Relaxed surfaces of Na5B2H8C12Tl (P-3m1)

Miller indices refer to the conventional cell with roughly a = 4.3 Å, c = 19.3 Å. A slab's termination, or an adsorbate's site, needn't be the most stable one. Unless it was free, the lattice is the bulk crystal's, which may come from another functional.

A (0001) slab (2 B, 12 C, 8 H, 5 Na and 1 Tl atoms), relaxed in r2SCAN+rVV10 with the first 14 atoms held:
28
Lattice="4.2888 0 0 -2.1444 3.7142 0 0 0 32.2078" pbc="T T F"
H 2.144 1.238 12.385
Na 0 0 12.729
H 0 2.476 13.072
B 0 2.476 14.293
H 0 1.331 14.712
H -0.992 3.049 14.712
H 0.992 3.049 14.712
Na 2.144 1.238 15.792
C 1.43 0 18.047
C 2.859 0 18.047
C -0.715 1.238 18.047
C 0.715 1.238 18.047
C -1.429 2.476 18.047
C 1.429 2.476 18.047
C 1.43 0 7.392
C 2.859 0 7.392
C -0.715 1.238 7.392
C 0.715 1.238 7.392
C -1.43 2.476 7.392
C 1.43 2.476 7.392
Na 0 2.476 9.65
H 1.153 0.666 10.745
H 3.136 0.666 10.745
H 2.144 2.383 10.745
B 2.144 1.238 11.164
Na 0 2.476 20.546
Tl 0 0 22.619
Na 2.144 1.238 24.626

A (01-12) slab (8 B, 48 C, 32 H, 20 Na and 4 Tl atoms), relaxed in r2SCAN+rVV10 with the first 44 atoms held:
112
Lattice="4.2888 0 0 0 21.2436 0 0 0 28.4998" pbc="T T F"
C 0.715 5.416 11.81
C 3.574 5.416 11.81
B 2.144 19.345 11.897
C 1.43 15.395 12.05
C 2.859 15.395 12.05
H 1.153 2.091 12.44
H 3.136 2.091 12.44
Na 0 0 12.51
Tl 2.144 10.622 12.51
H 1.153 19.153 12.58
H 3.136 19.153 12.58
C 1.43 5.849 12.97
C 2.859 5.849 12.97
B 2.144 1.899 13.123
C 0.715 15.828 13.21
C 3.574 15.828 13.21
H 2.144 0.755 13.55
Na 0 3.736 13.758
H 2.144 2.692 14.049
C 0.715 6.282 14.13
C 3.574 6.282 14.13
Na 2.144 13.472 14.089
Na 0 9.07 14.411
C 1.43 16.261 14.37
C 2.859 16.261 14.37
H 0 19.851 14.451
Na 2.144 18.806 14.741
H 0 0.544 14.95
C 1.429 6.714 15.29
C 2.859 6.714 15.29
B 0 20.644 15.377
C 0.715 16.694 15.53
C 3.574 16.694 15.53
H 0.992 3.39 15.92
H 3.297 3.39 15.92
Na 2.144 1.299 15.99
Tl 0 11.921 15.99
H 0.992 20.451 16.06
H 3.297 20.451 16.06
C 0.715 7.147 16.45
C 3.574 7.147 16.45
B 0 3.197 16.603
C 1.429 17.127 16.69
C 2.859 17.127 16.69
Na 0 4.599 6.308
H 0 17.278 7.279
C 1.5 13.79 7.424
C 2.789 13.79 7.424
Na 2.144 16.228 7.521
H 0 19.191 7.848
C 1.466 4.606 8.206
C 2.823 4.606 8.206
B 0 18.035 8.24
C 0.706 14.131 8.551
C 3.583 14.131 8.551
H 0.977 0.651 8.772
H 3.312 0.651 8.772
H 0.987 17.816 8.933
H 3.302 17.816 8.933
Na 2.144 19.932 9.035
Na 2.144 7.228 9.12
C 0.717 4.76 9.421
C 3.572 4.76 9.421
B 0 0.551 9.494
Na 2.144 2.505 9.638
C 1.434 14.548 9.723
C 2.855 14.548 9.723
H 0 20.704 10.055
H 0 1.441 10.337
Na 0 12.212 10.468
C 1.429 5.046 10.63
C 2.86 5.046 10.63
C 0.712 14.97 10.891
C 3.577 14.97 10.891
Tl 0 8.981 10.998
H 2.144 18.547 10.968
Na 0 17.536 11.15
H 2.144 20.483 11.467
H 0 2.059 17.033
Na 2.144 5.006 17.35
H 0 3.995 17.532
Tl 2.144 13.562 17.502
C 1.432 7.573 17.609
C 2.856 7.573 17.609
C 0.716 17.497 17.87
C 3.573 17.497 17.87
Na 2.144 10.33 18.032
H 2.144 21.102 18.163
H 2.144 1.838 18.444
C 0.71 7.995 18.776
C 3.579 7.995 18.776
Na 0 20.037 18.862
B 2.144 0.748 19.006
C 1.427 17.783 19.079
C 2.862 17.783 19.079
Na 0 15.315 19.38
Na 0 2.61 19.465
H 1.158 4.727 19.567
H 3.131 4.727 19.567
H 1.167 0.648 19.728
H 3.122 0.648 19.728
C 1.439 8.411 19.949
C 2.85 8.411 19.949
B 2.144 4.507 20.26
C 0.679 17.936 20.294
C 3.61 17.936 20.294
H 2.144 3.352 20.652
Na 0 6.314 20.979
C 0.645 8.752 21.076
C 3.644 8.752 21.076
H 2.144 5.265 21.221
Na 2.144 17.943 22.192

A (01-16) slab (10 B, 60 C, 40 H, 25 Na and 5 Tl atoms), relaxed in r2SCAN+rVV10 with the first 70 atoms held:
140
Lattice="4.2888 0 0 0 29.8789 0 0 0 29.5252" pbc="T T F"
H 0 25.956 11.72
B 0 29.074 11.946
C 1.43 18.949 12.132
C 2.859 18.949 12.132
Na 0 8.911 12.219
H 0 24.01 12.18
Tl 0 12.169 12.289
Na 2.144 27.109 12.289
H 0 0.328 12.397
C 1.43 5.389 12.445
C 2.859 5.389 12.445
Na 0 15.427 12.358
B 0 25.143 12.631
Na 2.144 23.221 12.924
H 0 28.261 12.857
C 0.715 19.872 12.957
C 3.574 19.872 12.957
C 0.715 6.313 13.27
C 3.574 6.313 13.27
H 0.992 25.291 13.325
H 3.297 25.291 13.325
H 1.153 1.818 13.726
H 3.136 1.818 13.726
C 1.43 20.795 13.781
C 2.859 20.795 13.781
Na 0 3.888 14.127
C 1.429 7.236 14.094
C 2.859 7.236 14.094
H 2.144 28.727 14.194
B 2.144 1.966 14.42
C 0.715 21.719 14.606
C 3.574 21.719 14.606
Na 2.144 11.682 14.693
H 2.144 26.78 14.654
Na 0 0 14.763
Tl 2.144 14.939 14.763
Na 2.144 18.197 14.832
H 2.144 3.099 14.871
C 0.715 8.16 14.919
C 3.574 8.16 14.919
B 2.144 27.913 15.105
H 2.144 1.152 15.331
C 1.429 22.643 15.431
C 2.859 22.643 15.431
Na 0 25.991 15.398
C 1.43 9.084 15.744
C 2.859 9.084 15.744
H 1.153 28.061 15.799
H 3.136 28.061 15.799
H 0.992 4.588 16.201
H 3.297 4.588 16.201
C 0.715 23.566 16.255
C 3.574 23.566 16.255
Na 2.144 6.658 16.601
C 0.715 10.007 16.568
C 3.574 10.007 16.568
H 0 1.618 16.668
B 0 4.736 16.894
C 1.43 24.489 17.08
C 2.859 24.489 17.08
H 0 29.55 17.129
Na 2.144 2.77 17.237
Na 0 14.452 17.167
Tl 0 17.71 17.237
H 0 5.869 17.345
Na 0 20.967 17.306
C 1.43 10.93 17.393
C 2.859 10.93 17.393
B 0 0.805 17.579
H 0 3.923 17.805
C 1.491 29.528 7.9
C 2.798 29.528 7.9
Na 0 27.582 8.289
C 0.71 0.682 8.484
C 3.579 0.682 8.484
Na 0 10.015 8.596
H 1.172 25.636 8.764
H 3.117 25.636 8.764
H 2.144 22.841 9.126
C 1.427 1.699 9.175
C 2.861 1.699 9.175
B 2.144 25.86 9.466
H 2.144 20.916 9.646
H 2.144 27.022 9.836
Na 0 24.107 9.865
C 0.712 2.664 9.954
C 3.577 2.664 9.954
B 2.144 22.068 10.066
Na 2.144 14.48 10.158
Na 0 20.243 10.276
H 2.144 25.106 10.434
Tl 2.144 10.933 10.622
C 1.431 3.582 10.769
C 2.857 3.582 10.769
H 1.163 22.24 10.778
H 3.126 22.24 10.778
C 1.477 16.85 10.859
C 2.812 16.85 10.859
H 0.977 28.902 11.243
H 3.312 28.902 11.243
C 0.716 17.939 11.395
C 3.573 17.939 11.395
Na 2.144 0.97 11.617
C 0.711 4.491 11.603
C 3.577 4.491 11.603
C 0.711 25.388 17.922
C 3.577 25.388 17.922
Na 2.144 28.909 17.908
C 0.716 11.94 18.131
C 3.573 11.94 18.131
H 0.977 0.977 18.283
H 3.312 0.977 18.283
H 1.163 7.638 18.747
H 3.126 7.638 18.747
C 1.477 13.029 18.666
C 2.812 13.029 18.666
C 1.431 26.297 18.756
C 2.857 26.297 18.756
Tl 2.144 18.946 18.904
H 2.144 4.773 19.091
Na 0 9.636 19.249
Na 2.144 15.399 19.368
B 2.144 7.811 19.46
C 0.712 27.215 19.571
C 3.577 27.215 19.571
H 2.144 2.857 19.689
Na 0 5.772 19.66
H 2.144 8.963 19.88
B 2.144 4.018 20.06
H 2.144 7.038 20.399
C 1.427 28.18 20.35
C 2.861 28.18 20.35
H 1.172 4.243 20.762
H 3.117 4.243 20.762
Na 0 19.864 20.929
C 0.71 29.197 21.042
C 3.579 29.197 21.042
Na 0 2.297 21.236
C 1.491 0.351 21.625
C 2.798 0.351 21.625

A (01-13) slab (8 B, 48 C, 32 H, 20 Na and 4 Tl atoms), relaxed in r2SCAN+rVV10 with the first 45 atoms held:
112
Lattice="4.2888 0 0 -2.1444 22.8094 0 0 0 27.3761" pbc="T T F"
C 0.715 4.036 11.324
C 3.574 4.036 11.324
Na 0 11.741 11.267
H 0.992 0.241 11.373
H 3.297 0.241 11.373
B 2.144 19.025 11.445
Na 0 20.995 11.761
B 0 0.155 12.077
H -1.153 18.939 12.15
H 1.153 18.939 12.15
C 1.43 15.145 12.199
C 2.859 15.145 12.199
Na 2.144 7.44 12.256
Na 2.144 2.069 12.425
C 1.43 4.641 12.404
C 2.859 4.641 12.404
H 2.144 21.899 12.674
H 0 1.08 12.872
C -0.715 15.749 13.279
C 0.715 15.749 13.279
Tl 2.144 10.497 13.382
C 0.715 5.245 13.484
C 3.574 5.245 13.484
H 0 19.914 13.892
H 0 21.905 14.09
Na 2.144 18.926 14.338
C -1.43 16.354 14.359
C 1.43 16.354 14.359
Na 2.144 13.555 14.508
H 1.153 2.056 14.614
H 3.136 2.056 14.614
C 1.43 5.85 14.565
C 2.859 5.85 14.565
B 0 20.839 14.686
Na 0 0 15.002
B 2.144 1.97 15.318
C -0.715 16.959 15.44
C 0.715 16.959 15.44
H -0.992 20.754 15.391
H 0.992 20.754 15.391
Na 0 9.254 15.497
C 0.715 6.455 15.645
C 3.574 6.455 15.645
Na 0 3.883 15.666
H 2.144 0.905 15.915
H 0 15.811 7.245
H 0 17.807 7.324
Na 2.144 14.825 7.653
H -0.975 20.682 7.919
H 0.975 20.682 7.919
B 0 16.787 7.99
C 1.488 12.304 8.216
C 2.801 12.304 8.216
Na 2.144 22.713 8.219
C 1.488 1.91 8.349
C 2.801 1.91 8.349
Na 2.144 18.831 8.417
Na 2.144 9.849 8.557
H -0.988 16.737 8.715
H 0.988 16.737 8.715
B 0 20.647 8.651
C -0.707 13.118 9.089
C 0.707 13.118 9.089
C 0.714 2.705 9.233
C 3.575 2.705 9.233
H 0 19.607 9.306
Na 0 6.007 9.439
H 0 21.611 9.402
C 1.433 13.843 10.099
C 2.856 13.843 10.099
C 1.427 3.413 10.246
C 2.862 3.413 10.246
H 2.144 18.075 10.662
H 2.144 20.067 10.824
Tl 0 8.933 10.891
Na 0 17.14 10.935
C -0.713 14.514 11.14
C 0.713 14.514 11.14
H 2.144 2.901 16.115
C -1.43 17.532 16.523
C 1.43 17.532 16.523
C 1.432 7.08 16.708
C 2.857 7.08 16.708
Tl 0 12.272 16.749
H 0 0.993 17.34
H 2.144 21.803 17.36
C -0.713 18.08 17.631
C 0.713 18.08 17.631
C -0.715 7.736 17.762
C 0.715 7.736 17.762
H 0.986 4.039 17.952
H 3.303 4.039 17.952
Tl 2.144 14.139 17.962
B 0 0.001 18.061
Na 2.144 1.905 18.257
Na 0 20.871 18.267
B 0 3.954 18.674
H 0.975 0.009 18.791
H 3.314 0.009 18.791
C 1.431 8.437 18.787
C 2.858 8.437 18.787
C -1.437 18.55 18.779
C 1.437 18.55 18.779
Na 2.144 5.833 19.067
H 0 2.899 19.285
H 0 4.884 19.475
Na 0 16.184 19.542
Na 2.144 11.233 19.569
C -0.655 9.208 19.693
C 0.655 9.208 19.693
C -0.648 18.955 19.89
C 0.648 18.955 19.89

A (10-11) slab (10 B, 60 C, 40 H, 25 Na and 5 Tl atoms), relaxed in r2SCAN+rVV10 with the first 33 atoms held:
140
Lattice="4.2888 0 0 2.1444 20.2461 0 0 0 35.028" pbc="T T F"
C 1.43 3.411 15.447
C 2.859 3.411 15.447
Na 4.289 18.202 15.688
C 3.574 12.746 15.93
C 5.003 12.746 15.93
Na 2.144 14.963 16.343
H 4.289 16.008 16.633
C 0.715 3.184 16.664
C 3.574 3.184 16.664
Na 4.289 10.047 16.686
H 3.136 20.03 16.706
H 5.442 20.03 16.706
H 2.144 18.312 16.969
C 1.429 12.519 17.147
C 2.859 12.519 17.147
B 2.144 19.513 17.192
Tl 2.144 7.738 17.514
B 4.289 16.21 17.836
C 1.429 2.957 17.881
C 2.859 2.957 17.881
H 4.289 17.41 18.06
Na 4.289 5.429 18.343
H 3.297 15.693 18.322
H 5.281 15.693 18.322
C 3.574 12.292 18.364
C 5.004 12.292 18.364
H 2.144 19.714 18.395
Na 2.144 0.513 18.685
C 0.715 2.73 19.098
C 3.574 2.73 19.098
Na 2.144 17.52 19.34
C 1.43 12.065 19.581
C 2.859 12.065 19.581
Na 2.144 16.24 5.726
H 0.993 0.198 6.896
H 3.296 0.198 6.896
B 4.289 0.093 7.597
Na 4.289 18.316 7.878
C 2.81 16.072 8.035
C 5.768 16.072 8.035
H 2.144 19.277 8.197
H 4.289 0.992 8.439
Na 2.144 1.785 8.434
C 3.576 15.476 9.077
C 5.002 15.476 9.077
H 4.289 20.003 9.818
H 4.289 17.995 9.961
Na 4.289 5.231 10.17
C 2.861 14.903 10.165
C 5.717 14.903 10.165
Na 4.289 8.991 10.337
C 1.472 3.078 10.558
C 2.817 3.078 10.558
B 4.289 19.039 10.577
Na 4.289 0.677 10.846
C 3.575 14.339 11.271
C 5.003 14.339 11.271
H 3.3 19.049 11.282
H 5.277 19.049 11.282
C 0.719 3.273 11.76
C 3.57 3.273 11.76
Tl 2.144 7.491 11.96
Na 4.289 17.085 12.198
C 2.859 13.815 12.384
C 5.719 13.815 12.384
C 1.431 3.439 12.981
C 2.858 3.439 12.981
H 2.144 16.861 12.954
H 1.158 0.466 13.121
H 3.131 0.466 13.121
Na 2.144 10.704 13.261
C 3.576 13.366 13.532
C 5.001 13.366 13.532
B 2.144 0.059 13.694
H 4.289 19.09 13.691
Tl 4.289 8.349 14.04
C 0.715 3.5 14.217
C 3.574 3.5 14.217
B 2.144 16.856 14.178
H 3.144 16.264 14.563
H 5.434 16.264 14.563
H 2.144 18.007 14.577
C 1.43 13.004 14.714
C 2.859 13.004 14.714
Na 2.144 5.993 14.815
H 2.144 0.467 14.859
Na 4.289 0.98 14.921
Na 4.289 14.432 20.211
C 1.432 2.497 20.315
C 2.857 2.497 20.315
Na 2.144 9.417 20.325
H 2.144 15.315 20.392
H 4.289 17.714 20.507
H 3.296 19.455 20.459
H 5.282 19.455 20.459
C 3.575 11.876 20.8
C 5.003 11.876 20.8
B 4.289 18.875 20.876
Tl 4.289 7.095 20.98
C 0.709 2.255 21.524
C 3.579 2.255 21.524
Na 2.144 4.766 21.567
B 2.144 15.562 21.6
H 2.144 16.77 21.764
C 1.429 11.718 22.029
C 2.86 11.718 22.029
H 3.123 15.045 22.109
H 5.454 15.045 22.109
H 4.289 18.894 22.098
Na 2.144 19.708 22.569
C 1.432 2.005 22.735
C 2.857 2.005 22.735
Tl 2.144 7.573 23.163
C 3.576 11.568 23.247
C 5.002 11.568 23.247
Na 4.289 16.436 23.58
C 0.714 1.72 23.933
C 3.575 1.72 23.933
H 3.145 18.524 24.294
H 5.433 18.524 24.294
C 1.482 11.371 24.431
C 2.807 11.371 24.431
H 2.144 16.787 24.382
Na 4.289 5.75 24.575
B 2.144 17.958 24.717
Na 4.289 9.446 25.028
C 1.43 1.359 25.117
C 2.859 1.359 25.117
H 4.289 14.444 25.143
Na 2.144 13.411 25.811
H 4.289 16.305 25.823
H 2.144 18.012 25.934
B 4.289 15.14 26.17
C 0.706 0.938 26.271
C 3.583 0.938 26.271
Na 4.289 18.303 26.651
H 3.302 14.94 26.846
H 5.275 14.94 26.846
C 1.504 0.472 27.34
C 2.785 0.472 27.34

A (11-20) slab (10 B, 60 C, 40 H, 25 Na and 5 Tl atoms), relaxed in r2SCAN+rVV10 with the first 56 atoms held:
140
Lattice="7.4285 0 0 0 19.9024 0 0 0 26.5339" pbc="T T F"
C 1.238 5.319 11.261
C 3.714 5.319 11.261
C 6.191 5.319 11.261
C 1.238 14.584 11.261
C 3.715 14.584 11.261
C 6.19 14.584 11.261
H 3.049 1.983 11.538
H 4.38 17.919 11.538
H 6.763 1.983 11.699
H 0.665 17.919 11.699
C 0 5.319 11.976
C 2.476 5.319 11.976
C 4.952 5.319 11.976
C 0 14.584 11.976
C 2.476 14.584 11.976
C 4.952 14.584 11.976
Na 3.714 0 12.691
H 6.19 0.344 12.691
B 6.19 1.564 12.691
H 5.045 1.983 12.691
Na 1.238 3.064 12.691
Na 6.19 7.833 12.691
Tl 3.714 9.951 12.691
Na 1.238 12.069 12.691
Na 6.19 16.839 12.691
H 2.383 17.919 12.691
B 1.238 18.338 12.691
H 1.238 19.559 12.691
C 0 5.319 13.405
C 2.476 5.319 13.406
C 4.952 5.319 13.405
C 0 14.584 13.405
C 2.476 14.584 13.405
C 4.952 14.584 13.406
H 6.763 1.983 13.682
H 0.665 17.919 13.682
H 3.049 1.983 13.843
H 4.38 17.919 13.843
C 1.238 5.319 14.12
C 3.714 5.319 14.12
C 6.191 5.319 14.12
C 1.238 14.584 14.12
C 3.715 14.584 14.12
C 6.19 14.584 14.12
Na 0 0 14.835
H 2.476 0.344 14.835
B 2.476 1.564 14.835
H 1.331 1.983 14.835
Na 4.952 3.064 14.835
Na 2.476 7.833 14.835
Tl 0 9.951 14.835
Na 4.952 12.069 14.835
Na 2.476 16.839 14.835
H 6.098 17.919 14.835
B 4.952 18.338 14.835
H 4.952 19.559 14.835
H 6.721 1.661 7.081
Na 3.789 5.424 7.103
Na 3.64 14.479 7.103
H 0.708 18.241 7.081
Na 0.863 3.334 7.843
Na 6.565 16.568 7.843
H 4.966 1.844 7.997
H 2.463 18.058 7.997
H 6.015 0.111 8.113
B 6.081 1.334 8.063
B 1.348 18.569 8.063
H 1.413 19.792 8.113
Na 3.714 0 8.561
H 6.642 1.753 9.078
C 2.465 5.056 9.101
C 7.42 5.077 9.099
C 4.952 5.211 9.088
C 2.477 14.692 9.088
C 0.009 14.825 9.099
C 4.963 14.847 9.101
H 0.787 18.15 9.078
H 2.984 1.94 9.531
H 4.444 17.963 9.531
C 1.231 5.17 9.814
C 3.71 5.228 9.811
C 6.188 5.248 9.805
C 1.24 14.655 9.805
C 3.718 14.674 9.811
C 6.198 14.733 9.814
Na 4.978 2.906 10.134
Na 2.451 16.997 10.134
Na 0 0 10.29
H 1.31 1.969 10.549
H 6.118 17.934 10.549
H 2.451 0.325 10.598
B 2.452 1.548 10.558
B 4.977 18.355 10.558
H 4.977 19.578 10.598
Tl 0 9.951 11.406
C 1.239 5.543 15.539
C 3.714 5.543 15.54
C 6.192 5.58 15.531
C 1.237 14.322 15.531
C 3.714 14.359 15.54
C 6.19 14.359 15.539
H 3.022 1.998 15.836
H 4.406 17.905 15.836
H 6.604 2.277 16.232
C 2.477 5.734 16.227
C 0.003 5.773 16.205
C 4.951 5.78 16.21
C 2.478 14.122 16.21
C 7.426 14.129 16.205
C 4.951 14.168 16.227
H 0.825 17.625 16.232
Na 3.714 0 16.785
H 5.953 0.544 16.998
H 1.475 19.358 16.998
B 6.023 1.749 17.177
B 1.405 18.153 17.177
H 4.901 2.242 17.301
H 2.528 17.66 17.301
C 4.952 6.366 17.548
Tl 3.714 9.951 17.5
C 2.477 13.536 17.548
C 0.004 6.328 17.552
C 2.476 6.346 17.552
C 4.952 13.556 17.552
C 7.425 13.574 17.552
Tl 0 9.951 17.97
H 6.677 1.931 18.192
Na 6.299 4.13 18.212
C 1.233 6.642 18.194
C 6.2 6.65 18.195
C 3.711 6.724 18.18
C 3.717 13.179 18.18
C 1.229 13.253 18.195
C 6.196 13.261 18.194
Na 1.129 15.773 18.212
H 0.751 17.972 18.192
Na 2.144 7.978 19.827
Na 5.284 8.023 19.802
Na 2.145 11.879 19.802
Na 5.285 11.924 19.827
